Relaxed structures from a DFT study of these cases:
- Co (P63/mmc)
- pseudomorphic Co on Ni(111)

They can include metastable forms and reference structures, such as a clean host or a free molecule. Learned potentials proposed many of the starting structures, and made any amorphous part.

A clean slab (Ni8, net moment 6 μB), relaxed in r2SCAN+rVV10 with the first 2 atoms held:
8
Lattice="2.4508 0 0 1.2254 2.1224 0 0 0 36" pbc="T T F"
Ni 1.225 0.708 2
Ni 2.451 1.415 4.001
Ni 0 0 6.001
Ni 1.225 0.708 8.005
Ni 2.451 1.415 10.006
Ni 0 0 12.01
Ni 1.225 0.708 14.011
Ni 2.451 1.415 15.994

Whole layers (CoNi8, net moment 7.9 μB), relaxed in r2SCAN+rVV10 with the first 2 atoms held:
9
Lattice="2.4508 0 0 1.2254 2.1224 0 0 0 36" pbc="T T F"
Ni 1.225 0.708 2
Ni 2.451 1.415 4.001
Ni 0 0 6.003
Ni 1.225 0.708 8.009
Ni 2.451 1.415 10.01
Ni 0 0 12.009
Ni 1.225 0.708 14.01
Ni 2.451 1.415 16.033
Co 1.226 2.122 18.003

Whole layers (CoNi8, net moment 7.9 μB), relaxed in r2SCAN+rVV10 with the first 2 atoms held:
9
Lattice="2.4508 0 0 1.2254 2.1224 0 0 0 36" pbc="T T F"
Ni 1.225 0.708 2
Ni 2.451 1.415 4.001
Ni 0 0 6.002
Ni 1.226 0.708 8.009
Ni 2.451 1.415 10.011
Ni 0 0 12.01
Ni 1.226 0.708 14.011
Ni 2.451 1.415 16.033
Co 1.226 0.708 18.009

A clean slab (Ni8, net moment 5.1 μB), relaxed in PBEsol with the first 2 atoms held:
8
Lattice="2.4489 0 0 1.2244 2.1208 0 0 0 35.9719" pbc="T T F"
Ni 1.224 0.707 1.998
Ni 2.449 1.414 3.998
Ni 0 0 5.993
Ni 1.224 0.707 7.994
Ni 2.449 1.414 9.995
Ni 0 0 11.995
Ni 1.224 0.707 13.992
Ni 2.449 1.414 15.966

Whole layers (CoNi8, net moment 6.7 μB), relaxed in PBEsol with the first 2 atoms held:
9
Lattice="2.4489 0 0 1.2244 2.1208 0 0 0 35.9719" pbc="T T F"
Ni 1.224 0.707 1.998
Ni 2.449 1.414 3.998
Ni 0 0 5.992
Ni 1.224 0.707 7.992
Ni 2.449 1.414 9.992
Ni 0 0 11.991
Ni 1.224 0.707 13.992
Ni 2.449 1.414 16.011
Co 0 0 17.965

A clean slab (Ni8, net moment 5.1 μB), relaxed in rev-vdW-DF2 with the first 2 atoms held:
8
Lattice="2.473 0 0 1.2365 2.1416 0 0 0 36.3262" pbc="T T F"
Ni 1.236 0.714 2.018
Ni 2.473 1.428 4.037
Ni 0 0 6.052
Ni 1.236 0.714 8.072
Ni 2.473 1.428 10.093
Ni 0 0 12.114
Ni 1.236 0.714 14.13
Ni 2.473 1.428 16.126

Whole layers (CoNi8, net moment 6.7 μB), relaxed in rev-vdW-DF2 with the first 2 atoms held:
9
Lattice="2.473 0 0 1.2365 2.1416 0 0 0 36.3262" pbc="T T F"
Ni 1.236 0.714 2.018
Ni 2.473 1.428 4.037
Ni 0 0 6.052
Ni 1.237 0.714 8.072
Ni 2.473 1.428 10.09
Ni 0 0 12.109
Ni 1.237 0.714 14.13
Ni 2.473 1.428 16.169
Co 0 0 18.144

A clean slab (Ni8, net moment 5.4 μB), relaxed in RPBE with the first 2 atoms held:
8
Lattice="2.5128 0 0 1.2564 2.1761 0 0 0 36.9108" pbc="T T F"
Ni 1.256 0.725 2.051
Ni 2.513 1.451 4.102
Ni 0 0 6.148
Ni 1.256 0.725 8.202
Ni 2.513 1.451 10.255
Ni 0 0 12.309
Ni 1.256 0.725 14.357
Ni 2.513 1.451 16.38

Whole layers (CoNi8, net moment 7.2 μB), relaxed in RPBE with the first 2 atoms held:
9
Lattice="2.5128 0 0 1.2564 2.1761 0 0 0 36.9108" pbc="T T F"
Ni 1.256 0.725 2.051
Ni 2.513 1.451 4.102
Ni 0 0 6.148
Ni 1.256 0.725 8.201
Ni 2.513 1.451 10.253
Ni 0 0 12.304
Ni 1.257 0.725 14.357
Ni 2.513 1.451 16.431
Co 1.257 2.176 18.433

Whole layers (Co2Ni8, net moment 9.4 μB), relaxed in r2SCAN+rVV10 with the first 2 atoms held:
10
Lattice="2.4508 0 0 1.2254 2.1224 0 0 0 36" pbc="T T F"
Ni 1.225 0.708 2
Ni 2.451 1.415 4.001
Ni 0 0 6.003
Ni 1.226 0.708 8.01
Ni 2.451 1.416 10.012
Ni 2.451 0.001 12.013
Ni 1.226 0.709 14.013
Ni 2.452 1.416 16.025
Co 0.001 0.001 18.058
Co 1.226 0.709 19.998

Whole layers (Co2Ni8, net moment 9.5 μB), relaxed in r2SCAN+rVV10 with the first 2 atoms held:
10
Lattice="2.4508 0 0 1.2254 2.1224 0 0 0 36" pbc="T T F"
Ni 1.225 0.708 2
Ni 2.451 1.415 4.001
Ni 0.002 0 6.001
Ni 1.229 0.708 8.007
Ni 2.456 1.416 10.007
Ni 0.007 0.001 12.006
Ni 1.233 0.708 14.006
Ni 2.459 1.416 16.023
Co 0.009 0.001 18.049
Co 2.46 1.416 19.978

Whole layers (Co2Ni8, net moment 8.4 μB), relaxed in PBEsol with the first 2 atoms held:
10
Lattice="2.4489 0 0 1.2244 2.1208 0 0 0 35.9719" pbc="T T F"
Ni 1.224 0.707 1.998
Ni 2.449 1.414 3.998
Ni 0 0 5.993
Ni 1.225 0.707 7.993
Ni 2.449 1.414 9.993
Ni 0.001 0 11.992
Ni 1.225 0.707 13.992
Ni 2.45 1.414 16.006
Co 0.001 0 18.013
Co 2.45 1.414 19.933

Whole layers (Co2Ni8, net moment 8.4 μB), relaxed in rev-vdW-DF2 with the first 2 atoms held:
10
Lattice="2.473 0 0 1.2365 2.1416 0 0 0 36.3262" pbc="T T F"
Ni 1.236 0.714 2.018
Ni 2.473 1.428 4.037
Ni 2.472 0 6.053
Ni 1.235 0.714 8.073
Ni 2.471 1.427 10.094
Ni 3.707 2.141 12.113
Ni 1.233 0.714 14.133
Ni 2.47 1.427 16.169
Co 3.706 2.141 18.196
Co 2.47 1.427 20.133

Whole layers (Co2Ni8, net moment 8.8 μB), relaxed in RPBE with the first 2 atoms held:
10
Lattice="2.5128 0 0 1.2564 2.1761 0 0 0 36.9108" pbc="T T F"
Ni 1.256 0.725 2.051
Ni 2.513 1.451 4.102
Ni 2.512 0 6.148
Ni 1.255 0.725 8.202
Ni 2.511 1.45 10.253
Ni 3.766 2.176 12.305
Ni 1.253 0.725 14.355
Ni 2.509 1.45 16.425
Co 3.766 2.176 18.487
Co 2.509 1.45 20.448

Whole layers (Co3Ni8, net moment 11.4 μB), relaxed in r2SCAN+rVV10 with the first 2 atoms held:
11
Lattice="2.4508 0 0 1.2254 2.1224 0 0 0 36" pbc="T T F"
Ni 1.225 0.708 2
Ni 2.451 1.415 4.001
Ni 0.003 0.001 6.003
Ni 1.232 0.708 8.009
Ni 2.46 1.416 10.011
Ni 0.012 0.002 12.011
Ni 1.239 0.709 14.011
Ni 2.467 1.417 16.032
Co 0.018 0.002 18.036
Co 2.471 1.418 20.064
Co 0.02 0.003 22.02

Whole layers (Co3Ni8, net moment 11.4 μB), relaxed in r2SCAN+rVV10 with the first 2 atoms held:
11
Lattice="2.4508 0 0 1.2254 2.1224 0 0 0 36" pbc="T T F"
Ni 1.225 0.708 2
Ni 2.451 1.415 4.001
Ni 0.001 0 6.002
Ni 1.227 0.708 8.009
Ni 2.453 1.415 10.01
Ni 0.003 0 12.01
Ni 1.228 0.708 14.01
Ni 2.454 1.415 16.031
Co 0.003 0 18.04
Co 2.454 1.415 20.07
Co 1.228 0.708 22.046

Whole layers (Co3Ni8, net moment 10 μB), relaxed in PBEsol with the first 2 atoms held:
11
Lattice="2.4489 0 0 1.2244 2.1208 0 0 0 35.9719" pbc="T T F"
Ni 1.224 0.707 1.998
Ni 2.449 1.414 3.998
Ni 0 0 5.993
Ni 1.224 0.707 7.993
Ni 2.449 1.414 9.993
Ni 0 0 11.992
Ni 1.224 0.707 13.992
Ni 2.448 1.414 16.012
Co 3.673 2.12 17.99
Co 2.448 1.414 20
Co 1.222 0.703 21.953

Whole layers (Co3Ni8, net moment 10 μB), relaxed in rev-vdW-DF2 with the first 2 atoms held:
11
Lattice="2.473 0 0 1.2365 2.1416 0 0 0 36.3262" pbc="T T F"
Ni 1.236 0.714 2.018
Ni 2.473 1.428 4.037
Ni 0 0 6.051
Ni 1.237 0.714 8.071
Ni 2.473 1.428 10.091
Ni 0.001 0 12.111
Ni 1.237 0.714 14.131
Ni 2.474 1.428 16.171
Co 0.001 0 18.168
Co 2.474 1.428 20.192
Co 1.237 0.714 22.163

Whole layers (Co3Ni8, net moment 10.5 μB), relaxed in RPBE with the first 2 atoms held:
11
Lattice="2.5128 0 0 1.2564 2.1761 0 0 0 36.9108" pbc="T T F"
Ni 1.256 0.725 2.051
Ni 2.513 1.451 4.102
Ni 0 0 6.148
Ni 1.256 0.725 8.201
Ni 2.513 1.451 10.252
Ni 0 0 12.304
Ni 1.256 0.726 14.355
Ni 2.513 1.451 16.429
Co 0 0 18.46
Co 2.513 1.451 20.521
Co 1.257 0.726 22.517

Whole layers (CoNi8, net moment 7.9 μB), relaxed in r2SCAN+rVV10 with the first 2 atoms held:
9
Lattice="2.4508 0 0 1.2254 2.1224 0 0 0 36" pbc="T T F"
Ni 1.225 0.708 2
Ni 2.451 1.415 4.001
Ni 0.001 0.001 6.003
Ni 1.227 0.709 8.011
Ni 2.453 1.417 10.011
Ni 0.002 0.002 12.012
Ni 1.228 0.71 14.029
Co 2.454 1.417 16.05
Ni 0.003 0.002 18.041

Whole layers (CoNi8, net moment 7.9 μB), relaxed in r2SCAN+rVV10 with the first 2 atoms held:
9
Lattice="2.4508 0 0 1.2254 2.1224 0 0 0 36" pbc="T T F"
Ni 1.225 0.708 2
Ni 2.451 1.415 4.001
Ni 1.225 2.122 6.002
Ni 1.224 0.706 8.008
Ni 2.449 1.413 10.008
Ni 3.674 2.12 12.008
Ni 1.223 0.705 14.025
Co 2.447 1.411 16.037
Ni 1.222 0.704 18.022

Whole layers (CoNi8, net moment 6.8 μB), relaxed in PBEsol with the first 2 atoms held:
9
Lattice="2.4489 0 0 1.2244 2.1208 0 0 0 35.9719" pbc="T T F"
Ni 1.224 0.707 1.998
Ni 2.449 1.414 3.998
Ni 0 0 5.993
Ni 1.224 0.707 7.993
Ni 2.449 1.414 9.993
Ni 0 0 11.996
Ni 1.225 0.707 14.014
Co 2.449 1.414 16.006
Ni 0 0 17.972

Whole layers (CoNi8, net moment 6.8 μB), relaxed in rev-vdW-DF2 with the first 2 atoms held:
9
Lattice="2.473 0 0 1.2365 2.1416 0 0 0 36.3262" pbc="T T F"
Ni 1.236 0.714 2.018
Ni 2.473 1.428 4.037
Ni 0 0 6.052
Ni 1.236 0.713 8.073
Ni 2.472 1.427 10.094
Ni 3.708 2.141 12.117
Ni 1.235 0.713 14.156
Co 2.472 1.427 16.165
Ni 3.708 2.14 18.152

Whole layers (CoNi8, net moment 7.2 μB), relaxed in RPBE with the first 2 atoms held:
9
Lattice="2.5128 0 0 1.2564 2.1761 0 0 0 36.9108" pbc="T T F"
Ni 1.256 0.725 2.051
Ni 2.513 1.451 4.102
Ni 0 0 6.149
Ni 1.256 0.725 8.202
Ni 2.512 1.45 10.254
Ni 1.256 2.176 12.308
Ni 1.256 0.725 14.38
Co 2.512 1.45 16.426
Ni 3.768 2.176 18.443
